Relaxed structures from a DFT study of Zn at the coincidence interface of Ru(0001) with bcc Ta(110)

They can include metastable forms and reference structures, such as a clean host or a free molecule. Learned potentials proposed many of the starting structures, and made any amorphous part.

A periodic cell (Ru83Ta40Zn), relaxed in r2SCAN with the first 22 atoms held:
124
Lattice="-4.0563 7.0257 0 -6.7605 -7.0257 0 -0.5443 -0.341 24.4468" pbc="T T T"
Ta -5.84 -5.061 20.402
Ta -8.843 -3.606 20.443
Ta -6.482 -2.196 20.449
Ta -9.472 -0.865 20.43
Ta -4.063 -0.865 20.43
Ta -7.08 0.648 20.432
Ta -1.671 0.648 20.432
Ta -4.488 1.965 20.402
Ta -7.491 3.42 20.443
Ta -5.131 4.83 20.449
Ru -6.695 -4.581 22.696
Ru -5.197 -2.349 22.712
Ru -7.977 -2.241 22.729
Ru -2.569 -2.241 22.729
Ru -9.255 0.135 22.736
Ru -3.846 0.135 22.736
Ru -7.994 2.344 22.735
Ru -2.585 2.344 22.735
Ru -5.344 2.445 22.696
Ru -3.846 4.677 22.712
Ru -6.494 -0.021 22.759
Ru -1.085 -0.021 22.759
Ru -6.032 -5.835 0.428
Ru -7.415 -3.494 0.423
Ru -4.703 -3.518 0.414
Ru -6.03 -1.182 0.427
Ru -8.75 -1.149 0.418
Ru -3.341 -1.148 0.421
Ru -7.363 1.169 0.444
Ru -4.681 1.19 0.429
Ru -1.955 1.169 0.443
Ru -6.063 3.531 0.423
Ru -3.35 3.509 0.412
Ru -4.677 5.842 0.422
Ru -6.038 -4.274 2.533
Ru -7.384 -1.938 2.526
Ru -4.672 -1.947 2.527
Ru -1.975 -1.938 2.525
Ru -8.73 0.403 2.529
Ru -6.021 0.395 2.534
Ru -3.322 0.403 2.528
Ru -0.612 0.396 2.532
Ru -7.387 2.744 2.53
Ru -1.977 2.743 2.528
Ru -4.686 2.754 2.527
Ru -3.319 5.081 2.538
Ru -6.022 -5.834 4.68
Ru -7.374 -3.498 4.685
Ru -4.672 -3.496 4.681
Ru -8.725 -1.154 4.672
Ru -6.018 -1.153 4.67
Ru -3.319 -1.155 4.672
Ru -7.372 1.19 4.673
Ru -4.669 1.189 4.669
Ru -1.966 1.188 4.671
Ru -6.024 3.528 4.682
Ru -3.319 3.529 4.673
Ru -4.668 5.874 4.669
Ru -6.016 -4.276 6.835
Ru -7.349 -1.937 6.803
Ru -4.655 -1.927 6.823
Ru -1.946 -1.935 6.809
Ru -8.718 0.409 6.806
Ru -6.019 0.416 6.812
Ru -3.309 0.407 6.814
Ru -0.613 0.425 6.807
Ru -7.365 2.762 6.83
Ru -4.665 2.753 6.811
Ru -1.957 2.76 6.819
Ru -3.304 5.098 6.82
Ru -6.017 -5.851 8.932
Ru -7.366 -3.484 8.949
Ru -4.663 -3.47 8.923
Ru -8.678 -1.16 8.885
Ru -3.26 -1.164 8.909
Ru -6.001 -1.134 8.922
Ru -7.38 1.202 8.913
Ru -4.657 1.189 8.914
Ru -1.982 1.209 8.916
Ru -6.002 3.535 8.948
Ru -3.312 3.552 8.891
Ru -4.649 5.899 8.893
Zn -9.983 -1.825 11.03
Ru -6.037 0.534 11.035
Ru -5.986 -4.336 11.067
Ru -7.18 -1.974 11.119
Ru -4.587 -1.871 11.06
Ru -3.331 0.347 11.061
Ru -8.699 0.403 11.052
Ru -0.686 0.568 11.074
Ru -4.615 2.717 11.072
Ru -7.433 2.763 11.094
Ru -1.996 2.803 11.102
Ru -5.851 5.049 11.115
Ta -7.428 -4.371 13.363
Ta -5.039 -2.999 13.357
Ta -8.105 -1.52 13.379
Ta -2.682 -1.507 13.381
Ta -10.928 -0.231 13.362
Ta -5.518 -0.215 13.363
Ta -8.504 1.282 13.385
Ta -3.088 1.302 13.381
Ta -6.09 2.665 13.357
Ta -3.71 4.005 13.372
Ta -5.96 -5.04 15.726
Ta -8.926 -3.658 15.724
Ta -6.51 -2.244 15.741
Ta -9.482 -0.836 15.733
Ta -4.076 -0.842 15.731
Ta -7.027 0.551 15.734
Ta -1.619 0.555 15.738
Ta -4.61 1.979 15.734
Ta -7.563 3.369 15.732
Ta -5.152 4.777 15.738
Ta -7.409 -4.345 18.05
Ta -5.003 -2.921 18.071
Ta -7.966 -1.545 18.069
Ta -2.558 -1.544 18.068
Ta -10.955 -0.117 18.069
Ta -5.549 -0.115 18.067
Ta -8.503 1.284 18.069
Ta -3.097 1.282 18.072
Ta -6.057 2.682 18.054
Ta -3.65 4.102 18.072

A periodic cell (Ru83Ta40Zn), relaxed in r2SCAN with the first 22 atoms held:
124
Lattice="-4.0563 7.0257 0 -6.7605 -7.0257 0 -0.5443 -0.341 24.4468" pbc="T T T"
Ta -5.84 -5.061 20.402
Ta -8.843 -3.606 20.443
Ta -6.482 -2.196 20.449
Ta -9.472 -0.865 20.43
Ta -4.063 -0.865 20.43
Ta -7.08 0.648 20.432
Ta -1.671 0.648 20.432
Ta -4.488 1.965 20.402
Ta -7.491 3.42 20.443
Ta -5.131 4.83 20.449
Ru -6.695 -4.581 22.696
Ru -5.197 -2.349 22.712
Ru -7.977 -2.241 22.729
Ru -2.569 -2.241 22.729
Ru -9.255 0.135 22.736
Ru -3.846 0.135 22.736
Ru -7.994 2.344 22.735
Ru -2.585 2.344 22.735
Ru -5.344 2.445 22.696
Ru -3.846 4.677 22.712
Ru -6.494 -0.021 22.759
Ru -1.085 -0.021 22.759
Ru -6.05 -5.847 0.428
Ru -7.435 -3.508 0.419
Ru -4.721 -3.529 0.414
Ru -8.768 -1.16 0.421
Ru -6.049 -1.194 0.426
Ru -3.36 -1.161 0.422
Ru -7.381 1.156 0.443
Ru -4.698 1.179 0.428
Ru -1.973 1.159 0.441
Ru -6.083 3.519 0.422
Ru -3.369 3.496 0.41
Ru -4.697 5.832 0.426
Ru -6.071 -4.295 2.531
Ru -7.419 -1.959 2.523
Ru -4.706 -1.966 2.525
Ru -2.01 -1.96 2.523
Ru -8.763 0.382 2.532
Ru -6.055 0.374 2.537
Ru -3.354 0.383 2.528
Ru -0.645 0.375 2.532
Ru -7.42 2.72 2.53
Ru -4.718 2.731 2.529
Ru -2.011 2.721 2.541
Ru -3.352 5.06 2.523
Ru -6.071 -5.869 4.678
Ru -7.423 -3.529 4.678
Ru -4.72 -3.527 4.675
Ru -8.777 -1.185 4.684
Ru -6.069 -1.185 4.674
Ru -3.368 -1.188 4.672
Ru -7.425 1.155 4.675
Ru -4.721 1.157 4.676
Ru -2.015 1.155 4.668
Ru -6.073 3.496 4.676
Ru -3.371 3.5 4.67
Ru -4.717 5.84 4.67
Ru -6.068 -4.317 6.817
Ru -7.423 -1.973 6.806
Ru -4.724 -1.971 6.816
Ru -2.013 -1.979 6.81
Ru -8.791 0.364 6.832
Ru -6.085 0.379 6.822
Ru -3.381 0.367 6.806
Ru -0.675 0.377 6.808
Ru -7.436 2.717 6.825
Ru -4.723 2.709 6.813
Ru -2.026 2.717 6.824
Ru -3.372 5.062 6.811
Ru -6.111 -5.886 8.94
Ru -7.427 -3.555 8.897
Ru -4.734 -3.514 8.93
Ru -8.762 -1.222 8.921
Ru -6.08 -1.185 8.918
Ru -3.352 -1.209 8.899
Ru -4.742 1.137 8.938
Ru -7.462 1.159 8.926
Ru -2.056 1.16 8.891
Ru -6.074 3.463 8.921
Ru -3.387 3.5 8.899
Ru -4.732 5.841 8.914
Ru -5.987 4.956 11.036
Ru -6.045 -4.365 11.093
Ru -7.336 -2.034 11.054
Ru -4.679 -1.875 11.069
Ru -8.849 0.313 11.062
Ru -3.438 0.315 11.058
Ru -6.209 0.387 11.089
Ru -0.787 0.405 11.1
Ru -4.728 2.627 11.11
Ru -7.47 2.754 11.073
Zn -2.085 2.782 11.067
Ru -3.39 5.187 11.083
Ta -7.333 -4.239 13.363
Ta -4.94 -2.907 13.367
Ta -7.962 -1.405 13.373
Ta -2.55 -1.391 13.364
Ta -10.785 -0.075 13.407
Ta -5.37 -0.08 13.392
Ta -8.381 1.372 13.362
Ta -2.966 1.376 13.355
Ta -6.022 2.779 13.359
Ta -3.613 4.12 13.353
Ta -5.872 -4.97 15.737
Ta -8.842 -3.581 15.719
Ta -6.431 -2.17 15.733
Ta -9.396 -0.77 15.729
Ta -3.988 -0.762 15.729
Ta -6.939 0.63 15.75
Ta -1.538 0.637 15.741
Ta -4.526 2.062 15.722
Ta -7.491 3.443 15.729
Ta -5.085 4.865 15.736
Ta -6.017 2.722 18.05
Ta -7.37 -4.305 18.051
Ta -4.963 -2.883 18.069
Ta -7.92 -1.503 18.069
Ta -2.514 -1.501 18.072
Ta -10.914 -0.077 18.067
Ta -5.504 -0.075 18.069
Ta -8.463 1.327 18.075
Ta -3.053 1.327 18.07
Ta -3.611 4.142 18.068

A periodic cell (Ru83Ta40Zn), relaxed in r2SCAN with the first 22 atoms held:
124
Lattice="-4.0563 7.0257 0 -6.7605 -7.0257 0 -0.5443 -0.341 24.4468" pbc="T T T"
Ta -5.84 -5.061 20.402
Ta -8.843 -3.606 20.443
Ta -6.482 -2.196 20.449
Ta -9.472 -0.865 20.43
Ta -4.063 -0.865 20.43
Ta -7.08 0.648 20.432
Ta -1.671 0.648 20.432
Ta -4.488 1.965 20.402
Ta -7.491 3.42 20.443
Ta -5.131 4.83 20.449
Ru -6.695 -4.581 22.696
Ru -5.197 -2.349 22.712
Ru -7.977 -2.241 22.729
Ru -2.569 -2.241 22.729
Ru -9.255 0.135 22.736
Ru -3.846 0.135 22.736
Ru -7.994 2.344 22.735
Ru -2.585 2.344 22.735
Ru -5.344 2.445 22.696
Ru -3.846 4.677 22.712
Ru -6.494 -0.021 22.759
Ru -1.085 -0.021 22.759
Ru -6.046 -5.847 0.428
Ru -7.429 -3.506 0.42
Ru -4.717 -3.53 0.416
Ru -8.763 -1.16 0.419
Ru -6.044 -1.195 0.426
Ru -3.355 -1.158 0.418
Ru -7.378 1.157 0.445
Ru -4.693 1.179 0.424
Ru -1.97 1.156 0.44
Ru -6.078 3.519 0.421
Ru -3.365 3.497 0.414
Ru -4.692 5.832 0.426
Ru -6.064 -4.293 2.531
Ru -7.41 -1.958 2.528
Ru -4.697 -1.966 2.523
Ru -2.001 -1.959 2.525
Ru -8.755 0.382 2.532
Ru -6.046 0.373 2.533
Ru -3.347 0.383 2.543
Ru -0.638 0.374 2.533
Ru -7.411 2.721 2.528
Ru -4.71 2.732 2.53
Ru -2.004 2.721 2.527
Ru -3.345 5.059 2.526
Ru -6.059 -5.868 4.668
Ru -7.412 -3.527 4.678
Ru -4.711 -3.529 4.675
Ru -8.765 -1.187 4.678
Ru -6.058 -1.186 4.68
Ru -3.356 -1.188 4.672
Ru -7.414 1.155 4.67
Ru -4.709 1.16 4.665
Ru -2.004 1.156 4.669
Ru -6.061 3.496 4.675
Ru -3.358 3.5 4.687
Ru -4.704 5.839 4.679
Ru -6.061 -4.318 6.822
Ru -7.402 -1.975 6.821
Ru -4.709 -1.969 6.807
Ru -1.991 -1.982 6.804
Ru -8.773 0.369 6.82
Ru -6.075 0.374 6.806
Ru -3.365 0.368 6.818
Ru -0.66 0.376 6.806
Ru -7.415 2.716 6.824
Ru -4.709 2.71 6.82
Ru -2.009 2.721 6.813
Ru -3.359 5.057 6.827
Ru -6.086 -5.889 8.932
Ru -7.412 -3.551 8.917
Ru -4.716 -3.518 8.916
Ru -8.741 -1.207 8.907
Ru -6.059 -1.177 8.934
Ru -3.33 -1.21 8.886
Ru -4.729 1.129 8.907
Ru -7.445 1.155 8.925
Ru -2.032 1.16 8.886
Ru -6.061 3.472 8.921
Ru -3.368 3.498 8.938
Ru -4.717 5.846 8.934
Zn -3.409 0.257 11.021
Ru -6.004 -4.345 11.078
Ru -7.323 -2.078 11.066
Ru -4.694 -1.959 11.055
Ru -8.838 0.317 11.06
Ru -6.205 0.411 11.103
Ru -0.762 0.418 11.091
Ru -4.683 2.635 11.09
Ru -2.055 2.725 11.075
Ru -7.444 2.76 11.065
Ru -5.913 4.914 11.092
Ru -3.314 5.128 11.065
Ta -7.38 -4.276 13.35
Ta -4.97 -2.916 13.371
Ta -7.989 -1.415 13.375
Ta -2.592 -1.408 13.364
Ta -10.816 -0.12 13.387
Ta -5.397 -0.105 13.384
Ta -8.403 1.367 13.363
Ta -2.993 1.404 13.379
Ta -6.037 2.762 13.357
Ta -3.623 4.105 13.368
Ta -5.902 -4.974 15.732
Ta -8.859 -3.581 15.734
Ta -6.446 -2.173 15.74
Ta -9.413 -0.766 15.732
Ta -4.006 -0.772 15.73
Ta -6.959 0.623 15.741
Ta -1.56 0.633 15.733
Ta -4.54 2.054 15.726
Ta -7.507 3.432 15.724
Ta -5.096 4.853 15.737
Ta -6.024 2.719 18.049
Ta -7.377 -4.305 18.053
Ta -4.969 -2.888 18.07
Ta -7.93 -1.507 18.069
Ta -2.522 -1.506 18.07
Ta -10.925 -0.076 18.065
Ta -5.513 -0.078 18.065
Ta -8.471 1.323 18.073
Ta -3.063 1.324 18.072
Ta -3.618 4.143 18.071

A periodic cell (Ru83Ta40Zn), relaxed in r2SCAN with the first 22 atoms held:
124
Lattice="-4.0563 7.0257 0 -6.7605 -7.0257 0 -0.5443 -0.341 24.4468" pbc="T T T"
Ta -5.84 -5.061 20.402
Ta -8.843 -3.606 20.443
Ta -6.482 -2.196 20.449
Ta -9.472 -0.865 20.43
Ta -4.063 -0.865 20.43
Ta -7.08 0.648 20.432
Ta -1.671 0.648 20.432
Ta -4.488 1.965 20.402
Ta -7.491 3.42 20.443
Ta -5.131 4.83 20.449
Ru -6.695 -4.581 22.696
Ru -5.197 -2.349 22.712
Ru -7.977 -2.241 22.729
Ru -2.569 -2.241 22.729
Ru -9.255 0.135 22.736
Ru -3.846 0.135 22.736
Ru -7.994 2.344 22.735
Ru -2.585 2.344 22.735
Ru -5.344 2.445 22.696
Ru -3.846 4.677 22.712
Ru -6.494 -0.021 22.759
Ru -1.085 -0.021 22.759
Ru -6.036 -5.839 0.427
Ru -7.418 -3.498 0.423
Ru -4.706 -3.521 0.415
Ru -8.752 -1.152 0.42
Ru -6.033 -1.187 0.427
Ru -3.344 -1.152 0.42
Ru -7.366 1.165 0.443
Ru -4.683 1.188 0.424
Ru -1.958 1.166 0.444
Ru -6.066 3.528 0.419
Ru -3.355 3.504 0.412
Ru -4.681 5.84 0.426
Ru -6.042 -4.281 2.531
Ru -4.677 -1.953 2.524
Ru -7.39 -1.943 2.527
Ru -1.98 -1.943 2.525
Ru -8.734 0.398 2.531
Ru -6.026 0.389 2.531
Ru -3.326 0.397 2.528
Ru -0.619 0.388 2.535
Ru -7.391 2.735 2.528
Ru -4.69 2.746 2.543
Ru -1.983 2.736 2.528
Ru -3.326 5.074 2.523
Ru -6.03 -5.846 4.673
Ru -7.381 -3.507 4.674
Ru -4.68 -3.505 4.675
Ru -8.732 -1.163 4.673
Ru -6.028 -1.165 4.671
Ru -3.325 -1.165 4.672
Ru -7.383 1.178 4.681
Ru -4.677 1.179 4.668
Ru -1.973 1.177 4.681
Ru -6.032 3.52 4.674
Ru -3.327 3.521 4.673
Ru -4.674 5.864 4.683
Ru -6.022 -4.286 6.82
Ru -7.365 -1.95 6.815
Ru -4.663 -1.941 6.82
Ru -1.956 -1.948 6.811
Ru -8.727 0.397 6.82
Ru -6.03 0.406 6.807
Ru -3.317 0.393 6.808
Ru -0.627 0.407 6.827
Ru -7.379 2.743 6.817
Ru -4.668 2.739 6.823
Ru -1.968 2.747 6.814
Ru -3.312 5.09 6.811
Ru -6.026 -5.851 8.921
Ru -7.369 -3.511 8.931
Ru -4.679 -3.489 8.922
Ru -8.686 -1.174 8.903
Ru -3.281 -1.178 8.897
Ru -6.005 -1.147 8.912
Ru -7.397 1.199 8.935
Ru -4.675 1.175 8.907
Ru -2 1.203 8.934
Ru -6.017 3.506 8.909
Ru -3.324 3.545 8.897
Ru -4.657 5.87 8.925
Ru -5.995 -4.337 11.07
Ru -7.225 -1.972 11.088
Ru -10.025 -1.879 11.057
Ru -4.614 -1.883 11.056
Ru -8.775 0.32 11.067
Ru -3.306 0.285 11.076
Ru -6.1 0.452 11.063
Ru -0.677 0.51 11.051
Zn -4.613 2.671 11.068
Ru -7.422 2.777 11.101
Ru -1.988 2.808 11.107
Ru -5.9 5.034 11.095
Ta -3.681 4.051 13.349
Ta -7.416 -4.344 13.364
Ta -5.019 -2.983 13.354
Ta -8.07 -1.501 13.387
Ta -2.656 -1.507 13.396
Ta -10.894 -0.196 13.371
Ta -5.48 -0.189 13.375
Ta -8.469 1.301 13.38
Ta -3.044 1.302 13.358
Ta -6.098 2.672 13.364
Ta -5.943 -5.024 15.73
Ta -8.905 -3.644 15.718
Ta -6.495 -2.228 15.747
Ta -9.462 -0.823 15.732
Ta -4.054 -0.817 15.729
Ta -7.004 0.57 15.741
Ta -1.593 0.566 15.736
Ta -4.59 1.997 15.716
Ta -7.556 3.384 15.733
Ta -5.139 4.791 15.739
Ta -6.045 2.691 18.049
Ta -7.4 -4.334 18.05
Ta -4.994 -2.915 18.072
Ta -7.957 -1.533 18.072
Ta -2.547 -1.533 18.071
Ta -10.947 -0.108 18.071
Ta -5.538 -0.108 18.069
Ta -8.495 1.292 18.07
Ta -3.085 1.294 18.068
Ta -3.642 4.111 18.068

A periodic cell (Ru83Ta40Zn), relaxed in r2SCAN with the first 22 atoms held:
124
Lattice="-4.0563 7.0257 0 -6.7605 -7.0257 0 -0.5443 -0.341 24.4468" pbc="T T T"
Ta -5.84 -5.061 20.402
Ta -8.843 -3.606 20.443
Ta -6.482 -2.196 20.449
Ta -9.472 -0.865 20.43
Ta -4.063 -0.865 20.43
Ta -7.08 0.648 20.432
Ta -1.671 0.648 20.432
Ta -4.488 1.965 20.402
Ta -7.491 3.42 20.443
Ta -5.131 4.83 20.449
Ru -6.695 -4.581 22.696
Ru -5.197 -2.349 22.712
Ru -7.977 -2.241 22.729
Ru -2.569 -2.241 22.729
Ru -9.255 0.135 22.736
Ru -3.846 0.135 22.736
Ru -7.994 2.344 22.735
Ru -2.585 2.344 22.735
Ru -5.344 2.445 22.696
Ru -3.846 4.677 22.712
Ru -6.494 -0.021 22.759
Ru -1.085 -0.021 22.759
Ru -6.04 -5.843 0.424
Ru -7.424 -3.502 0.42
Ru -4.712 -3.525 0.412
Ru -8.757 -1.157 0.432
Ru -6.039 -1.19 0.422
Ru -3.349 -1.154 0.422
Ru -7.371 1.161 0.441
Ru -4.689 1.182 0.431
Ru -1.962 1.163 0.448
Ru -6.071 3.524 0.422
Ru -3.36 3.502 0.412
Ru -4.686 5.836 0.423
Ru -6.052 -4.285 2.528
Ru -7.399 -1.951 2.529
Ru -4.687 -1.958 2.524
Ru -1.992 -1.949 2.526
Ru -8.745 0.393 2.534
Ru -6.038 0.383 2.544
Ru -3.335 0.392 2.534
Ru -0.626 0.383 2.546
Ru -7.4 2.733 2.528
Ru -4.701 2.739 2.531
Ru -1.993 2.731 2.541
Ru -3.336 5.07 2.529
Ru -6.046 -5.845 4.667
Ru -7.392 -3.522 4.669
Ru -4.694 -3.512 4.687
Ru -8.748 -1.172 4.691
Ru -6.036 -1.171 4.666
Ru -3.339 -1.174 4.675
Ru -7.393 1.175 4.667
Ru -4.694 1.172 4.675
Ru -1.987 1.173 4.682
Ru -6.044 3.511 4.681
Ru -3.344 3.51 4.669
Ru -4.694 5.853 4.669
Ru -6.042 -4.292 6.823
Ru -7.383 -1.962 6.772
Ru -1.975 -1.96 6.817
Ru -4.682 -1.946 6.823
Ru -8.754 0.383 6.78
Ru -6.052 0.394 6.823
Ru -3.341 0.386 6.811
Ru -0.64 0.395 6.815
Ru -7.397 2.737 6.824
Ru -4.685 2.732 6.82
Ru -1.988 2.749 6.83
Ru -3.333 5.08 6.779
Ru -6.063 -5.848 8.928
Ru -4.694 -3.5 8.934
Zn -8.686 -1.195 8.928
Ru -6.026 -1.16 8.933
Ru -3.293 -1.187 8.909
Ru -7.413 1.186 8.928
Ru -4.689 1.176 8.919
Ru -2.012 1.183 8.923
Ru -6.042 3.487 8.933
Ru -3.34 3.531 8.939
Ru -4.686 5.87 8.926
Ru -7.379 -3.543 8.951
Ru -6.099 0.463 11.03
Ru -6 -4.39 11.078
Ru -9.999 -1.884 11.088
Ru -4.608 -1.884 11.053
Ru -8.775 0.293 11.099
Ru -3.372 0.335 11.06
Ru -0.712 0.469 11.053
Ru -4.657 2.651 11.084
Ru -7.427 2.78 11.089
Ru -2.023 2.768 11.081
Ru -5.887 4.997 11.084
Ru -7.184 -2.064 11.187
Ta -3.677 4.075 13.346
Ta -7.417 -4.33 13.356
Ta -5.03 -2.95 13.354
Ta -8.064 -1.476 13.396
Ta -2.647 -1.476 13.371
Ta -10.877 -0.163 13.38
Ta -5.469 -0.162 13.369
Ta -8.464 1.328 13.36
Ta -3.045 1.328 13.37
Ta -6.064 2.704 13.351
Ta -5.933 -5.005 15.729
Ta -8.893 -3.626 15.724
Ta -9.457 -0.802 15.729
Ta -4.049 -0.803 15.724
Ta -6.993 0.589 15.735
Ta -1.588 0.587 15.739
Ta -4.581 2.021 15.726
Ta -7.543 3.402 15.721
Ta -5.137 4.817 15.74
Ta -6.484 -2.209 15.754
Ta -6.041 2.702 18.048
Ta -7.393 -4.325 18.053
Ta -4.988 -2.905 18.071
Ta -7.952 -1.526 18.072
Ta -2.543 -1.524 18.069
Ta -10.944 -0.097 18.069
Ta -5.533 -0.098 18.068
Ta -8.488 1.304 18.071
Ta -3.081 1.303 18.069
Ta -3.637 4.12 18.069

A periodic cell (Ru83Ta40Zn), relaxed in r2SCAN with the first 22 atoms held:
124
Lattice="-4.0563 7.0257 0 -6.7605 -7.0257 0 -0.5443 -0.341 24.4468" pbc="T T T"
Ta -5.84 -5.061 20.402
Ta -8.843 -3.606 20.443
Ta -6.482 -2.196 20.449
Ta -9.472 -0.865 20.43
Ta -4.063 -0.865 20.43
Ta -7.08 0.648 20.432
Ta -1.671 0.648 20.432
Ta -4.488 1.965 20.402
Ta -7.491 3.42 20.443
Ta -5.131 4.83 20.449
Ru -6.695 -4.581 22.696
Ru -5.197 -2.349 22.712
Ru -7.977 -2.241 22.729
Ru -2.569 -2.241 22.729
Ru -9.255 0.135 22.736
Ru -3.846 0.135 22.736
Ru -7.994 2.344 22.735
Ru -2.585 2.344 22.735
Ru -5.344 2.445 22.696
Ru -3.846 4.677 22.712
Ru -6.494 -0.021 22.759
Ru -1.085 -0.021 22.759
Ru -6.036 -5.845 0.424
Ru -7.419 -3.504 0.421
Ru -4.707 -3.527 0.414
Ru -8.753 -1.158 0.419
Ru -6.034 -1.192 0.424
Ru -3.345 -1.157 0.42
Ru -7.367 1.16 0.444
Ru -4.684 1.182 0.428
Ru -1.958 1.159 0.439
Ru -6.068 3.522 0.423
Ru -3.355 3.499 0.413
Ru -4.681 5.835 0.423
Ru -6.045 -4.288 2.529
Ru -7.392 -1.954 2.527
Ru -4.68 -1.961 2.525
Ru -1.984 -1.953 2.523
Ru -8.738 0.386 2.528
Ru -6.029 0.378 2.534
Ru -3.329 0.388 2.528
Ru -0.621 0.38 2.545
Ru -7.394 2.728 2.529
Ru -4.694 2.737 2.527
Ru -1.984 2.728 2.526
Ru -3.327 5.064 2.522
Ru -6.032 -5.859 4.664
Ru -7.386 -3.519 4.685
Ru -4.681 -3.516 4.676
Ru -8.736 -1.18 4.68
Ru -6.03 -1.178 4.678
Ru -3.331 -1.179 4.677
Ru -7.384 1.165 4.672
Ru -4.683 1.167 4.668
Ru -1.981 1.166 4.667
Ru -6.036 3.504 4.674
Ru -3.332 3.505 4.673
Ru -4.678 5.846 4.67
Ru -6.025 -4.297 6.81
Ru -7.368 -1.974 6.824
Ru -4.663 -1.955 6.828
Ru -1.97 -1.967 6.804
Ru -8.73 0.378 6.801
Ru -6.036 0.389 6.816
Ru -3.333 0.374 6.805
Ru -0.627 0.389 6.81
Ru -7.386 2.73 6.829
Ru -4.674 2.722 6.822
Ru -1.974 2.738 6.811
Ru -3.315 5.061 6.807
Ru -6.028 -5.864 8.875
Ru -4.687 -3.513 8.934
Ru -8.696 -1.194 8.907
Ru -6.016 -1.173 8.927
Ru -3.273 -1.187 8.925
Ru -7.405 1.175 8.919
Ru -4.68 1.153 8.923
Ru -2.006 1.184 8.878
Ru -6.024 3.5 8.932
Ru -3.326 3.508 8.922
Ru -4.657 5.844 8.873
Ru -7.373 -3.553 8.956
Zn -0.731 0.458 10.932
Ru -10.015 -1.914 11.049
Ru -8.78 0.322 11.045
Ru -6.098 0.46 11.04
Ru -5.991 -4.38 11.128
Ru -7.24 -2.033 11.092
Ru -4.615 -1.919 11.069
Ru -3.4 0.334 11.098
Ru -4.643 2.65 11.083
Ru -7.404 2.776 11.084
Ru -2.037 2.818 11.136
Ru -5.885 5.014 11.11
Ta -7.429 -4.278 13.369
Ta -5.002 -2.958 13.373
Ta -8.075 -1.466 13.381
Ta -2.653 -1.458 13.38
Ta -5.485 -0.174 13.379
Ta -10.896 -0.126 13.363
Ta -8.477 1.323 13.368
Ta -3.104 1.371 13.381
Ta -6.072 2.702 13.361
Ta -3.711 4.125 13.375
Ta -5.941 -4.995 15.736
Ta -8.91 -3.61 15.732
Ta -6.492 -2.2 15.746
Ta -9.476 -0.787 15.722
Ta -4.053 -0.797 15.731
Ta -7.005 0.592 15.738
Ta -1.592 0.601 15.722
Ta -4.597 2.029 15.734
Ta -7.547 3.405 15.739
Ta -5.144 4.836 15.751
Ta -7.399 -4.315 18.054
Ta -4.992 -2.904 18.073
Ta -7.959 -1.518 18.067
Ta -2.545 -1.521 18.071
Ta -10.949 -0.086 18.065
Ta -5.539 -0.098 18.069
Ta -8.493 1.307 18.072
Ta -3.083 1.307 18.069
Ta -6.044 2.703 18.055
Ta -3.642 4.127 18.072
